Relaxed structures from a DFT study of an adatom of W on free-standing monolayer WSi2N4

They can include metastable forms and reference structures, such as a clean host or a free molecule. Learned potentials proposed many of the starting structures, and made any amorphous part.

A slab (N144Si72W37, net moment 6 μB), relaxed in r2SCAN+rVV10:
253
Lattice="17.354 0 0 -8.677 15.029 0 0 0 23" pbc="T T F"
N 1.446 0.829 6.698
N 4.338 0.829 6.698
N 7.231 0.829 6.697
N 10.123 0.829 6.698
N 13.015 0.829 6.698
N 15.908 0.829 6.698
N 0 3.334 6.698
N 2.892 3.334 6.697
N 5.785 3.334 6.697
N 8.677 3.334 6.697
N 11.569 3.334 6.697
N 14.462 3.334 6.698
N -1.446 5.839 6.698
N 1.446 5.839 6.698
N 4.338 5.839 6.697
N 7.231 5.839 6.697
N 10.123 5.839 6.697
N 13.015 5.839 6.698
N -2.892 8.344 6.698
N 0 8.344 6.698
N 2.892 8.344 6.697
N 5.785 8.344 6.697
N 8.677 8.344 6.697
N 11.569 8.344 6.697
N -4.339 10.848 6.698
N -1.446 10.848 6.698
N 1.446 10.848 6.698
N 4.338 10.848 6.698
N 7.231 10.848 6.697
N 10.123 10.848 6.698
N -5.785 13.353 6.698
N -2.892 13.353 6.698
N 0 13.353 6.698
N 2.892 13.353 6.698
N 5.785 13.353 6.698
N 8.677 13.353 6.698
Si 0 1.664 7.191
Si 2.892 1.664 7.191
Si 5.785 1.664 7.19
Si 8.677 1.664 7.191
Si 11.569 1.664 7.191
Si 14.462 1.664 7.191
Si -1.446 4.169 7.191
Si 1.446 4.169 7.191
Si 4.338 4.169 7.19
Si 7.231 4.169 7.19
Si 10.123 4.169 7.19
Si 13.015 4.169 7.191
Si -2.892 6.674 7.191
Si 0 6.674 7.191
Si 2.892 6.674 7.19
Si 5.785 6.674 7.19
Si 8.677 6.674 7.19
Si 11.569 6.674 7.19
Si -4.339 9.179 7.191
Si -1.446 9.179 7.191
Si 1.446 9.179 7.191
Si 4.338 9.179 7.19
Si 7.231 9.179 7.19
Si 10.123 9.179 7.19
Si -5.785 11.683 7.191
Si -2.892 11.683 7.191
Si 0 11.683 7.191
Si 2.892 11.683 7.191
Si 5.785 11.683 7.191
Si 8.677 11.683 7.191
Si -7.231 14.188 7.191
Si -4.339 14.188 7.191
Si -1.446 14.188 7.191
Si 1.446 14.188 7.191
Si 4.338 14.188 7.191
Si 7.231 14.188 7.191
N 0 1.664 8.925
N 2.892 1.664 8.925
N 5.785 1.664 8.925
N 8.677 1.664 8.925
N 11.569 1.664 8.925
N 14.462 1.664 8.925
N -1.446 4.169 8.925
N 1.446 4.169 8.925
N 4.338 4.169 8.925
N 7.231 4.169 8.924
N 10.123 4.169 8.925
N 13.015 4.169 8.925
N -2.892 6.674 8.925
N 0 6.674 8.925
N 2.892 6.674 8.925
N 5.785 6.674 8.924
N 8.677 6.674 8.924
N 11.569 6.674 8.925
N -4.339 9.179 8.925
N -1.446 9.179 8.925
N 1.446 9.179 8.925
N 4.338 9.179 8.925
N 7.231 9.179 8.925
N 10.123 9.179 8.925
N -5.785 11.683 8.925
N -2.892 11.683 8.925
N 0 11.683 8.925
N 2.892 11.683 8.925
N 5.785 11.683 8.925
N 8.677 11.683 8.925
N -7.231 14.188 8.925
N -4.339 14.188 8.925
N -1.446 14.188 8.925
N 1.446 14.188 8.925
N 4.338 14.188 8.925
N 7.231 14.188 8.925
W 1.446 2.499 10.176
W 4.339 2.499 10.175
W 7.231 2.499 10.175
W 10.123 2.499 10.175
W 13.015 2.499 10.176
W 15.908 2.499 10.176
W 0 5.004 10.175
W 2.892 5.004 10.175
W 5.785 5.004 10.175
W 8.677 5.004 10.175
W 11.569 5.004 10.175
W 14.461 5.004 10.175
W -1.446 7.509 10.175
W 1.446 7.509 10.175
W 4.338 7.509 10.175
W 7.231 7.509 10.175
W 10.123 7.509 10.175
W 13.015 7.509 10.175
W -2.892 10.014 10.175
W 0 10.013 10.175
W 2.892 10.013 10.175
W 5.785 10.013 10.175
W 8.677 10.013 10.175
W 11.569 10.013 10.175
W -4.339 12.518 10.175
W -1.446 12.518 10.175
W 1.446 12.518 10.175
W 4.338 12.518 10.175
W 7.231 12.518 10.176
W 10.123 12.518 10.175
W -5.785 15.023 10.175
W -2.892 15.023 10.175
W 0 15.023 10.175
W 2.892 15.023 10.175
W 5.784 15.023 10.175
W 8.677 15.023 10.175
N -0.002 1.663 11.427
N 2.893 1.664 11.426
N 5.785 1.664 11.426
N 8.677 1.664 11.426
N 11.569 1.664 11.426
N 14.463 1.663 11.427
N -1.446 4.169 11.426
N 1.446 4.169 11.426
N 4.339 4.169 11.426
N 7.231 4.169 11.426
N 10.123 4.169 11.426
N 13.015 4.169 11.426
N -2.893 6.674 11.426
N 0 6.674 11.426
N 2.892 6.674 11.426
N 5.785 6.674 11.426
N 8.677 6.674 11.426
N 11.569 6.674 11.426
N -4.339 9.179 11.426
N -1.446 9.179 11.426
N 1.446 9.179 11.426
N 4.338 9.178 11.426
N 7.231 9.178 11.426
N 10.123 9.178 11.426
N -5.785 11.683 11.426
N -2.892 11.683 11.426
N 0 11.683 11.426
N 2.892 11.683 11.426
N 5.784 11.683 11.426
N 8.677 11.683 11.426
N -7.231 14.188 11.426
N -4.339 14.188 11.426
N -1.446 14.188 11.426
N 1.446 14.188 11.426
N 4.338 14.188 11.426
N 7.231 14.19 11.427
Si 0.009 1.669 13.159
Si 2.895 1.665 13.16
Si 5.785 1.664 13.16
Si 8.676 1.664 13.16
Si 11.566 1.665 13.16
Si 14.452 1.669 13.159
Si -1.446 4.171 13.159
Si 1.448 4.171 13.16
Si 4.339 4.169 13.16
Si 7.231 4.169 13.16
Si 10.122 4.169 13.16
Si 13.013 4.171 13.16
Si -2.893 6.674 13.16
Si 0 6.674 13.16
Si 2.893 6.674 13.16
Si 5.785 6.674 13.16
Si 8.677 6.674 13.16
Si 11.569 6.674 13.16
Si -4.338 9.179 13.16
Si -1.446 9.179 13.16
Si 1.446 9.179 13.16
Si 4.338 9.178 13.16
Si 7.231 9.178 13.16
Si 10.123 9.178 13.16
Si -5.784 11.683 13.16
Si -2.892 11.683 13.16
Si 0 11.683 13.16
Si 2.892 11.683 13.16
Si 5.784 11.681 13.16
Si 8.678 11.681 13.16
Si -7.229 14.187 13.159
Si -4.338 14.188 13.16
Si -1.446 14.188 13.16
Si 1.445 14.188 13.16
Si 4.337 14.187 13.159
Si 7.231 14.177 13.159
N 1.449 0.828 13.652
N 4.34 0.829 13.653
N 7.231 0.829 13.653
N 10.122 0.829 13.653
N 13.013 0.828 13.652
N 15.908 0.829 13.654
N 0.001 3.337 13.652
N 2.893 3.334 13.653
N 5.785 3.334 13.653
N 8.677 3.334 13.653
N 11.569 3.334 13.653
N 14.461 3.337 13.652
N -1.446 5.84 13.653
N 1.447 5.84 13.653
N 4.339 5.839 13.653
N 7.231 5.839 13.653
N 10.123 5.839 13.653
N 13.015 5.84 13.653
N -2.892 8.344 13.653
N 0 8.344 13.653
N 2.892 8.344 13.653
N 5.785 8.343 13.653
N 8.677 8.343 13.653
N 11.569 8.344 13.653
N -4.338 10.848 13.653
N -1.446 10.848 13.653
N 1.446 10.848 13.653
N 4.338 10.848 13.653
N 7.231 10.848 13.653
N 10.124 10.847 13.653
N -5.784 13.353 13.653
N -2.892 13.353 13.653
N 0 13.353 13.653
N 2.892 13.353 13.653
N 5.783 13.351 13.652
N 8.679 13.351 13.652
W 15.927 0.862 16.303

A slab (N144Si72W37, net moment 4 μB), relaxed in r2SCAN+rVV10:
253
Lattice="17.354 0 0 -8.677 15.029 0 0 0 23" pbc="T T F"
N 1.444 0.834 7.019
N 4.337 0.835 7.01
N 7.231 0.835 7.008
N 10.124 0.835 7.01
N 13.017 0.834 7.019
N 15.908 0.831 7.029
N -0.001 3.336 7.016
N 2.892 3.339 7.009
N 5.784 3.339 7.007
N 8.677 3.339 7.007
N 11.57 3.339 7.009
N 14.462 3.336 7.016
N -1.446 5.843 7.01
N 1.445 5.844 7.009
N 4.338 5.844 7.007
N 7.231 5.844 7.006
N 10.124 5.844 7.007
N 13.016 5.844 7.009
N -2.892 8.35 7.01
N 0 8.35 7.01
N 5.785 8.35 7.008
N 8.677 8.35 7.008
N 2.893 8.35 7.009
N 11.569 8.35 7.009
N -4.34 10.856 7.011
N -1.446 10.855 7.011
N 1.448 10.856 7.011
N 4.342 10.857 7.017
N 7.231 10.856 7.018
N 10.12 10.857 7.017
N -5.789 13.361 7.017
N -2.893 13.36 7.01
N 0.001 13.36 7.01
N 2.896 13.361 7.017
N 5.788 13.361 7.029
N 8.673 13.361 7.029
Si 0 1.667 7.516
Si 2.891 1.669 7.504
Si 5.784 1.67 7.501
Si 8.677 1.67 7.501
Si 11.57 1.669 7.504
Si 14.462 1.667 7.516
Si -1.446 4.173 7.505
Si 1.446 4.174 7.503
Si 4.338 4.174 7.5
Si 7.231 4.174 7.499
Si 10.123 4.174 7.5
Si 13.016 4.174 7.503
Si -2.892 6.679 7.502
Si 0 6.679 7.502
Si 2.892 6.68 7.5
Si 5.785 6.68 7.499
Si 8.677 6.68 7.499
Si 11.569 6.68 7.5
Si -4.339 9.185 7.503
Si -1.446 9.185 7.503
Si 1.447 9.185 7.503
Si 4.339 9.185 7.503
Si 7.231 9.185 7.503
Si 10.122 9.185 7.503
Si -5.787 11.69 7.507
Si -2.893 11.69 7.504
Si 0.001 11.69 7.504
Si 2.894 11.69 7.507
Si 5.787 11.691 7.517
Si 8.675 11.691 7.517
Si -7.234 14.195 7.517
Si -4.34 14.194 7.504
Si -1.446 14.194 7.502
Si 1.448 14.194 7.505
Si 4.341 14.195 7.517
Si 7.231 14.193 7.532
N 2.891 1.671 9.238
N 5.784 1.67 9.235
N 8.677 1.67 9.235
N 11.571 1.671 9.238
N -1.446 4.176 9.239
N 1.446 4.174 9.237
N 4.339 4.174 9.234
N 7.231 4.174 9.234
N 10.123 4.174 9.234
N 13.015 4.174 9.237
N -2.892 6.68 9.237
N 0 6.68 9.237
N 2.892 6.68 9.234
N 5.785 6.678 9.233
N 8.677 6.678 9.233
N 11.57 6.68 9.234
N -4.339 9.185 9.237
N -1.446 9.185 9.237
N 1.446 9.185 9.237
N 4.338 9.184 9.237
N 7.231 9.183 9.236
N 10.123 9.184 9.237
N -5.786 11.69 9.241
N -2.893 11.69 9.238
N 0.001 11.69 9.238
N 2.893 11.69 9.241
N -4.339 14.194 9.238
N -1.446 14.194 9.236
N 1.447 14.194 9.238
N -0.002 1.664 9.251
N 14.464 1.664 9.251
N 5.79 11.694 9.251
N 8.672 11.694 9.251
N -7.238 14.195 9.251
N 4.346 14.195 9.251
N 7.231 14.193 9.271
W 2.893 0.001 10.49
W 5.785 0 10.486
W 8.677 0 10.486
W 11.569 0.001 10.49
W -1.446 2.51 10.49
W 1.448 2.506 10.49
W 4.339 2.505 10.487
W 7.231 2.505 10.485
W 10.123 2.505 10.487
W 13.014 2.506 10.49
W -2.893 5.012 10.489
W 0.001 5.012 10.489
W 2.894 5.01 10.485
W 5.785 5.009 10.484
W 8.677 5.009 10.484
W 11.568 5.01 10.485
W -4.339 7.515 10.487
W -1.446 7.515 10.488
W 1.447 7.515 10.487
W 4.339 7.513 10.485
W 7.231 7.512 10.485
W 10.123 7.513 10.485
W -5.785 10.019 10.489
W -2.892 10.02 10.488
W 0 10.02 10.488
W 2.893 10.019 10.489
W 5.786 10.016 10.488
W 8.676 10.016 10.488
W -7.23 12.522 10.495
W -4.338 12.524 10.49
W -1.446 12.524 10.488
W 1.446 12.524 10.49
W 4.338 12.522 10.495
W 7.231 12.531 10.524
W 5.792 15.024 10.521
W 8.67 15.024 10.521
N -0.002 1.68 11.74
N 2.894 1.671 11.741
N 5.785 1.67 11.737
N 8.676 1.67 11.737
N 11.567 1.672 11.741
N 14.464 1.68 11.741
N -1.446 4.179 11.741
N 1.45 4.179 11.738
N 4.34 4.175 11.736
N 7.231 4.174 11.735
N 10.122 4.175 11.736
N 13.012 4.179 11.738
N -2.893 6.681 11.739
N 0.001 6.681 11.739
N 2.894 6.679 11.736
N 5.785 6.677 11.735
N 8.677 6.677 11.735
N 11.568 6.679 11.736
N -4.338 9.184 11.739
N -1.446 9.185 11.739
N 1.446 9.184 11.739
N 4.338 9.179 11.737
N 7.231 9.179 11.737
N 10.123 9.179 11.737
N -5.783 11.687 11.743
N -2.892 11.689 11.739
N -0.001 11.689 11.739
N 2.89 11.687 11.743
N 5.778 11.675 11.741
N 8.683 11.675 11.741
N -7.219 14.195 11.742
N -4.335 14.196 11.738
N -1.446 14.195 11.737
N 1.443 14.196 11.738
N 4.327 14.194 11.742
N 7.231 14.2 11.837
Si 0.034 1.717 13.45
Si 2.899 1.672 13.474
Si 5.786 1.671 13.471
Si 8.675 1.671 13.471
Si 11.563 1.672 13.474
Si 14.428 1.717 13.451
Si -1.446 4.189 13.474
Si 1.458 4.193 13.471
Si 4.342 4.176 13.47
Si 7.231 4.174 13.469
Si 10.12 4.176 13.47
Si 13.003 4.193 13.471
Si -2.893 6.686 13.473
Si 0.001 6.686 13.473
Si 2.895 6.683 13.469
Si 5.786 6.678 13.469
Si 8.676 6.678 13.469
Si 11.567 6.683 13.469
Si -4.338 9.185 13.473
Si -1.446 9.187 13.473
Si 1.445 9.185 13.473
Si 4.334 9.175 13.471
Si 7.231 9.18 13.472
Si 10.127 9.175 13.471
Si -5.781 11.686 13.477
Si -2.891 11.689 13.473
Si -0.001 11.689 13.473
Si 2.889 11.686 13.477
Si 5.769 11.665 13.47
Si 8.693 11.665 13.47
Si -7.216 14.181 13.468
Si -4.331 14.193 13.472
Si -1.446 14.194 13.471
Si 1.439 14.193 13.472
Si 4.323 14.181 13.468
Si 7.231 14.159 13.693
N 1.444 0.836 13.965
N 4.342 0.836 13.967
N 7.231 0.835 13.965
N 10.12 0.836 13.967
N 13.017 0.836 13.965
N 15.908 0.944 13.982
N 2.896 3.343 13.966
N 5.786 3.34 13.964
N 8.676 3.34 13.964
N 11.566 3.343 13.966
N 0.013 3.37 13.97
N 14.449 3.37 13.97
N 4.339 5.845 13.963
N 7.231 5.843 13.963
N 10.122 5.845 13.963
N -1.446 5.854 13.968
N 1.45 5.856 13.967
N 13.012 5.856 13.967
N 2.889 8.346 13.966
N 5.784 8.344 13.964
N 8.678 8.344 13.964
N 11.573 8.346 13.966
N -2.891 8.353 13.967
N -0.001 8.353 13.967
N 4.326 10.834 13.97
N 7.231 10.848 13.964
N 10.136 10.834 13.97
N -4.334 10.853 13.968
N -1.446 10.855 13.967
N 1.442 10.853 13.968
N 5.717 13.309 13.963
N 8.744 13.309 13.963
N -5.768 13.358 13.97
N -2.888 13.359 13.966
N -0.004 13.359 13.966
N 2.875 13.357 13.97
W 15.911 0.272 15.994

A slab (N144Si72W37, net moment 6 μB), relaxed in r2SCAN+rVV10:
253
Lattice="17.354 0 0 -8.677 15.029 0 0 0 23" pbc="T T F"
N 15.908 0.842 6.442
N 5.779 13.356 6.442
N 8.683 13.356 6.442
N 1.446 0.835 6.463
N 4.338 0.836 6.465
N 7.231 0.836 6.464
N 10.124 0.836 6.465
N 13.016 0.835 6.463
N 0 3.342 6.461
N 2.892 3.34 6.465
N 5.785 3.34 6.464
N 8.677 3.34 6.464
N 11.569 3.34 6.465
N 14.461 3.342 6.461
N -1.446 5.846 6.46
N 1.447 5.845 6.463
N 4.339 5.845 6.464
N 7.231 5.845 6.464
N 10.123 5.845 6.464
N 13.015 5.845 6.463
N -2.892 8.35 6.46
N 0 8.35 6.461
N 2.893 8.349 6.463
N 11.569 8.349 6.463
N 5.785 8.35 6.465
N 8.677 8.35 6.465
N -4.337 10.854 6.46
N -1.446 10.855 6.46
N 1.445 10.854 6.46
N 4.337 10.853 6.461
N 7.231 10.855 6.463
N 10.125 10.853 6.461
N -5.783 13.359 6.461
N -2.892 13.36 6.463
N 0 13.36 6.463
N 2.891 13.359 6.461
Si 7.231 14.194 6.917
Si -0.002 1.67 6.954
Si 2.891 1.669 6.958
Si 5.784 1.67 6.957
Si 8.678 1.67 6.957
Si 11.571 1.669 6.958
Si 14.464 1.67 6.954
Si -1.446 4.176 6.953
Si 1.446 4.175 6.956
Si 4.338 4.175 6.957
Si 7.231 4.175 6.957
Si 10.123 4.175 6.957
Si 13.016 4.175 6.956
Si -2.892 6.68 6.954
Si 0 6.68 6.954
Si 2.893 6.68 6.956
Si 5.785 6.68 6.957
Si 8.677 6.68 6.957
Si 11.569 6.68 6.956
Si -4.338 9.185 6.954
Si -1.446 9.185 6.953
Si 1.446 9.185 6.954
Si 4.338 9.185 6.956
Si 7.231 9.187 6.958
Si 10.123 9.185 6.956
Si -5.784 11.689 6.953
Si -2.892 11.689 6.954
Si 0 11.689 6.954
Si 2.892 11.689 6.953
Si 5.784 11.691 6.954
Si 8.678 11.691 6.954
Si -7.232 14.193 6.954
Si -4.339 14.194 6.956
Si -1.446 14.195 6.956
Si 1.447 14.194 6.956
Si 4.339 14.193 6.954
N 7.231 14.194 8.64
N -0.003 1.675 8.688
N 2.889 1.669 8.693
N 5.784 1.671 8.691
N 8.678 1.671 8.691
N 11.572 1.669 8.693
N 14.465 1.675 8.688
N -1.446 4.179 8.688
N 1.446 4.175 8.691
N 4.338 4.174 8.691
N 7.231 4.175 8.692
N 10.123 4.174 8.691
N 13.016 4.175 8.691
N -2.892 6.682 8.688
N 0 6.682 8.688
N 2.892 6.68 8.69
N 5.785 6.681 8.691
N 8.676 6.681 8.691
N 11.569 6.68 8.69
N -4.337 9.184 8.688
N -1.446 9.185 8.688
N 1.445 9.184 8.688
N 4.338 9.185 8.691
N 7.231 9.188 8.693
N 10.124 9.185 8.691
N -5.781 11.687 8.688
N -2.891 11.689 8.688
N -0.001 11.689 8.688
N 2.889 11.687 8.688
N 5.779 11.69 8.688
N 8.683 11.69 8.688
N -7.228 14.189 8.688
N -4.338 14.194 8.691
N -1.446 14.194 8.69
N 1.446 14.194 8.691
N 4.336 14.189 8.688
W 5.785 0 9.939
W 8.677 0 9.939
W -1.446 2.51 9.937
W 1.441 2.506 9.94
W 4.335 2.503 9.941
W 7.231 2.505 9.941
W 10.127 2.503 9.941
W 13.021 2.505 9.94
W -2.892 5.012 9.938
W 0 5.012 9.938
W 2.892 5.01 9.939
W 5.784 5.01 9.941
W 8.677 5.01 9.941
W 11.57 5.01 9.939
W -4.338 7.515 9.939
W -1.446 7.516 9.939
W 1.445 7.515 9.939
W 4.338 7.515 9.939
W 7.231 7.519 9.941
W 10.124 7.515 9.939
W -5.783 10.019 9.938
W -2.891 10.019 9.939
W -0.001 10.019 9.939
W 2.89 10.019 9.938
W 5.782 10.024 9.94
W 8.68 10.024 9.94
W -7.227 12.522 9.937
W -4.337 12.523 9.938
W -1.446 12.524 9.939
W 1.444 12.523 9.938
W 4.335 12.522 9.937
W 7.231 12.549 9.93
W -5.787 15.025 9.94
W 2.895 15.025 9.94
W 5.806 15.017 9.93
W 8.656 15.017 9.93
N 7.231 14.194 11.077
N -0.012 1.663 11.186
N 2.886 1.667 11.189
N 5.784 1.669 11.19
N 8.678 1.669 11.19
N 11.575 1.667 11.189
N 14.474 1.663 11.186
N -1.446 4.179 11.186
N 1.446 4.176 11.186
N 4.337 4.175 11.19
N 7.231 4.175 11.191
N 10.125 4.175 11.19
N 13.016 4.176 11.186
N -2.892 6.681 11.189
N 0 6.681 11.189
N 2.892 6.68 11.189
N 5.784 6.681 11.19
N 8.677 6.681 11.19
N 11.57 6.68 11.189
N -4.337 9.184 11.189
N -1.446 9.185 11.189
N 1.445 9.184 11.189
N 4.337 9.185 11.186
N 7.231 9.192 11.189
N 10.125 9.185 11.186
N -5.781 11.688 11.185
N -2.891 11.689 11.189
N -0.001 11.689 11.189
N 2.889 11.688 11.185
N 5.784 11.704 11.186
N 8.677 11.704 11.186
N -7.243 14.187 11.186
N -4.338 14.193 11.186
N -1.446 14.194 11.189
N 1.445 14.193 11.186
N 4.35 14.187 11.186
Si -0.019 1.644 12.922
Si 14.481 1.644 12.922
Si 2.884 1.665 12.925
Si 5.782 1.669 12.925
Si 8.679 1.669 12.925
Si 11.578 1.665 12.925
Si -1.446 4.167 12.922
Si 1.441 4.169 12.921
Si 4.336 4.174 12.925
Si 7.231 4.175 12.925
Si 10.126 4.174 12.925
Si 13.02 4.169 12.921
Si -2.892 6.678 12.923
Si 0 6.678 12.923
Si 2.892 6.68 12.924
Si 5.785 6.683 12.925
Si 8.677 6.683 12.925
Si 11.57 6.68 12.924
Si -4.34 9.186 12.923
Si -1.446 9.185 12.924
Si 1.448 9.186 12.923
Si 4.341 9.192 12.921
Si 7.231 9.195 12.925
Si 10.121 9.192 12.921
Si -5.792 11.694 12.922
Si -2.894 11.69 12.923
Si 0.002 11.69 12.923
Si 2.899 11.694 12.922
Si 5.798 11.719 12.922
Si 8.663 11.72 12.922
Si -7.263 14.192 12.922
Si -4.346 14.193 12.921
Si -1.446 14.194 12.924
Si 1.454 14.193 12.921
Si 4.371 14.191 12.921
N 1.439 0.831 13.42
N 4.335 0.835 13.415
N 7.231 0.836 13.417
N 10.127 0.835 13.415
N 13.023 0.831 13.42
N 0 3.332 13.405
N 2.89 3.337 13.415
N 5.784 3.34 13.418
N 8.678 3.34 13.418
N 11.572 3.337 13.415
N 14.462 3.332 13.405
N -1.446 5.842 13.415
N 1.446 5.842 13.415
N 4.339 5.845 13.417
N 7.231 5.846 13.418
N 10.123 5.845 13.417
N 13.016 5.842 13.415
N -2.893 8.35 13.416
N 0.001 8.349 13.416
N 2.895 8.351 13.415
N 5.786 8.353 13.415
N 8.676 8.353 13.415
N 11.567 8.351 13.415
N -4.341 10.856 13.415
N -1.446 10.855 13.416
N 1.449 10.856 13.415
N 4.346 10.859 13.405
N 7.231 10.864 13.419
N 10.116 10.859 13.405
N -5.792 13.364 13.405
N -2.895 13.361 13.415
N 0.002 13.361 13.415
N 2.9 13.364 13.405
N 15.908 0.849 13.483
N 5.773 13.353 13.482
N 8.689 13.353 13.483
Si 7.23 14.194 14.081
W 7.205 14.181 16.558

A slab (N144Si72W37, charge +1, net moment 5 μB), relaxed in HSE06:
253
Lattice="17.3367 0 0 -8.6683 15.014 0 0 0 23" pbc="T T F"
N 1.446 0.834 6.932
N 4.335 0.834 6.936
N 7.224 0.835 6.937
N 10.113 0.834 6.936
N 13.001 0.834 6.932
N 15.892 0.834 6.93
N 0.001 3.337 6.932
N 2.89 3.337 6.935
N 5.779 3.337 6.937
N 8.668 3.337 6.937
N 11.557 3.337 6.936
N 14.447 3.337 6.932
N -1.445 5.84 6.933
N 1.445 5.839 6.936
N 4.335 5.839 6.937
N 7.224 5.839 6.938
N 10.113 5.839 6.937
N 13.002 5.839 6.936
N -2.89 8.341 6.935
N 0 8.341 6.935
N 2.89 8.341 6.937
N 5.779 8.341 6.937
N 8.668 8.341 6.937
N 11.557 8.341 6.937
N -4.334 10.843 6.935
N -1.445 10.843 6.935
N 1.445 10.843 6.935
N 4.334 10.843 6.936
N 7.224 10.843 6.936
N 10.113 10.843 6.936
N -5.778 13.345 6.933
N -2.889 13.346 6.935
N 0 13.346 6.935
N 2.888 13.345 6.933
N 5.778 13.345 6.932
N 8.669 13.345 6.932
Si 0.001 1.669 7.413
Si 2.891 1.669 7.419
Si 5.779 1.669 7.422
Si 8.668 1.669 7.423
Si 11.557 1.669 7.419
Si 14.446 1.669 7.413
Si -1.445 4.172 7.415
Si 1.446 4.171 7.419
Si 4.335 4.171 7.423
Si 7.224 4.171 7.424
Si 10.112 4.171 7.423
Si 13.002 4.171 7.419
Si -2.89 6.674 7.42
Si 0 6.674 7.42
Si 2.89 6.673 7.423
Si 5.779 6.673 7.424
Si 8.668 6.673 7.424
Si 11.557 6.673 7.423
Si -4.334 9.175 7.422
Si -1.445 9.176 7.421
Si 1.445 9.175 7.422
Si 4.334 9.175 7.423
Si 7.224 9.174 7.423
Si 10.113 9.175 7.423
Si -5.778 11.677 7.42
Si -2.889 11.677 7.421
Si 0 11.677 7.421
Si 2.889 11.677 7.42
Si 5.779 11.676 7.42
Si 8.668 11.676 7.419
Si -7.222 14.179 7.415
Si -4.333 14.18 7.42
Si -1.445 14.18 7.422
Si 1.444 14.18 7.42
Si 4.333 14.179 7.415
Si 7.224 14.179 7.413
N 0.001 1.669 9.152
N 2.889 1.67 9.158
N 5.779 1.669 9.16
N 8.669 1.669 9.16
N 11.559 1.67 9.158
N 14.446 1.669 9.152
N -1.445 4.172 9.153
N 1.446 4.169 9.158
N 4.334 4.17 9.161
N 7.224 4.171 9.161
N 10.113 4.171 9.161
N 13.002 4.169 9.158
N -2.89 6.673 9.158
N 0 6.673 9.158
N 2.89 6.672 9.16
N 5.779 6.673 9.161
N 8.668 6.673 9.161
N 11.557 6.672 9.16
N -4.335 9.175 9.159
N -1.445 9.175 9.158
N 1.445 9.175 9.159
N 4.335 9.175 9.16
N 7.224 9.176 9.161
N 10.112 9.175 9.16
N -5.779 11.677 9.158
N -2.89 11.678 9.158
N 0 11.678 9.158
N 2.89 11.677 9.158
N 5.781 11.678 9.159
N 8.667 11.678 9.158
N -7.222 14.179 9.153
N -4.334 14.18 9.158
N -1.445 14.18 9.159
N 1.445 14.18 9.158
N 4.333 14.179 9.154
N 7.224 14.178 9.152
W 0.002 -0.001 10.388
W 2.89 0 10.398
W 5.779 0 10.4
W 8.668 0 10.4
W 11.557 0 10.398
W 14.445 -0.001 10.388
W -1.445 2.505 10.388
W 1.445 2.503 10.399
W 4.334 2.502 10.401
W 7.224 2.503 10.402
W 10.113 2.502 10.401
W 13.002 2.503 10.399
W -2.89 5.005 10.398
W 0 5.005 10.398
W 2.889 5.005 10.402
W 5.779 5.005 10.402
W 8.668 5.005 10.402
W 11.558 5.005 10.402
W -4.334 7.507 10.4
W -1.445 7.507 10.399
W 1.445 7.507 10.4
W 4.334 7.507 10.402
W 7.224 7.507 10.403
W 10.113 7.507 10.402
W -5.779 10.009 10.4
W -2.889 10.009 10.4
W 0 10.009 10.4
W 2.889 10.009 10.4
W 5.779 10.009 10.402
W 8.668 10.009 10.402
W -7.223 12.511 10.398
W -4.334 12.512 10.399
W -1.445 12.512 10.4
W 1.445 12.512 10.399
W 4.334 12.511 10.398
W 7.224 12.512 10.399
N -0.016 1.659 11.637
N 2.886 1.666 11.644
N 5.778 1.668 11.644
N 8.669 1.668 11.644
N 11.561 1.666 11.643
N 14.463 1.659 11.637
N -1.445 4.167 11.638
N 1.441 4.169 11.644
N 4.333 4.17 11.645
N 7.224 4.17 11.645
N 10.114 4.17 11.645
N 13.006 4.169 11.644
N -2.889 6.672 11.642
N 0 6.671 11.642
N 2.889 6.673 11.644
N 5.779 6.673 11.645
N 8.669 6.673 11.645
N 11.559 6.673 11.644
N -4.334 9.175 11.643
N -1.445 9.175 11.642
N 1.445 9.175 11.643
N 4.334 9.176 11.644
N 7.224 9.177 11.645
N 10.113 9.176 11.644
N -5.78 11.679 11.642
N -2.89 11.678 11.642
N 0 11.678 11.642
N 2.89 11.679 11.642
N 5.779 11.681 11.644
N 8.668 11.681 11.644
N -7.227 14.182 11.638
N -4.336 14.18 11.642
N -1.445 14.18 11.642
N 1.446 14.18 11.642
N 4.338 14.182 11.637
N 7.224 14.199 11.638
Si 0.042 1.692 13.34
Si 14.406 1.692 13.34
Si 7.224 14.132 13.341
Si 2.903 1.672 13.374
Si 5.782 1.669 13.377
Si 8.665 1.669 13.377
Si 11.545 1.672 13.374
Si -1.445 4.181 13.363
Si 1.454 4.18 13.375
Si 4.338 4.173 13.378
Si 7.224 4.171 13.378
Si 10.109 4.173 13.378
Si 12.993 4.18 13.374
Si -2.89 6.677 13.374
Si 0.001 6.677 13.375
Si 2.892 6.675 13.377
Si 5.78 6.673 13.379
Si 8.668 6.673 13.379
Si 11.556 6.675 13.377
Si -4.334 9.176 13.376
Si -1.445 9.176 13.375
Si 1.444 9.176 13.376
Si 4.333 9.172 13.377
Si 7.224 9.171 13.378
Si 10.114 9.172 13.377
Si -5.776 11.675 13.374
Si -2.888 11.677 13.375
Si -0.001 11.677 13.375
Si 2.887 11.675 13.374
Si 5.775 11.664 13.374
Si 8.672 11.665 13.374
Si -7.215 14.175 13.363
Si -4.33 14.179 13.374
Si -1.445 14.179 13.376
Si 1.441 14.179 13.374
Si 4.326 14.175 13.363
N 1.444 0.834 13.872
N 4.336 0.833 13.87
N 7.224 0.833 13.869
N 10.112 0.833 13.87
N 13.004 0.834 13.871
N 15.892 0.835 13.935
N -0.001 3.336 13.872
N 2.889 3.336 13.871
N 5.779 3.336 13.87
N 8.668 3.336 13.87
N 11.558 3.337 13.871
N 14.448 3.336 13.872
N -1.445 5.837 13.868
N 1.444 5.841 13.871
N 4.334 5.839 13.87
N 7.224 5.839 13.87
N 10.113 5.839 13.87
N 13.003 5.841 13.871
N -2.889 8.341 13.868
N -0.001 8.341 13.868
N 2.889 8.342 13.869
N 5.778 8.341 13.87
N 8.669 8.341 13.87
N 11.559 8.342 13.869
N -4.334 10.844 13.868
N -1.445 10.844 13.867
N 1.444 10.844 13.868
N 4.332 10.843 13.87
N 7.224 10.844 13.871
N 10.115 10.843 13.87
N -5.78 13.347 13.867
N -2.89 13.345 13.868
N 0 13.345 13.868
N 2.891 13.347 13.867
N 5.779 13.347 13.871
N 8.668 13.347 13.872
W 15.893 0.859 16.07
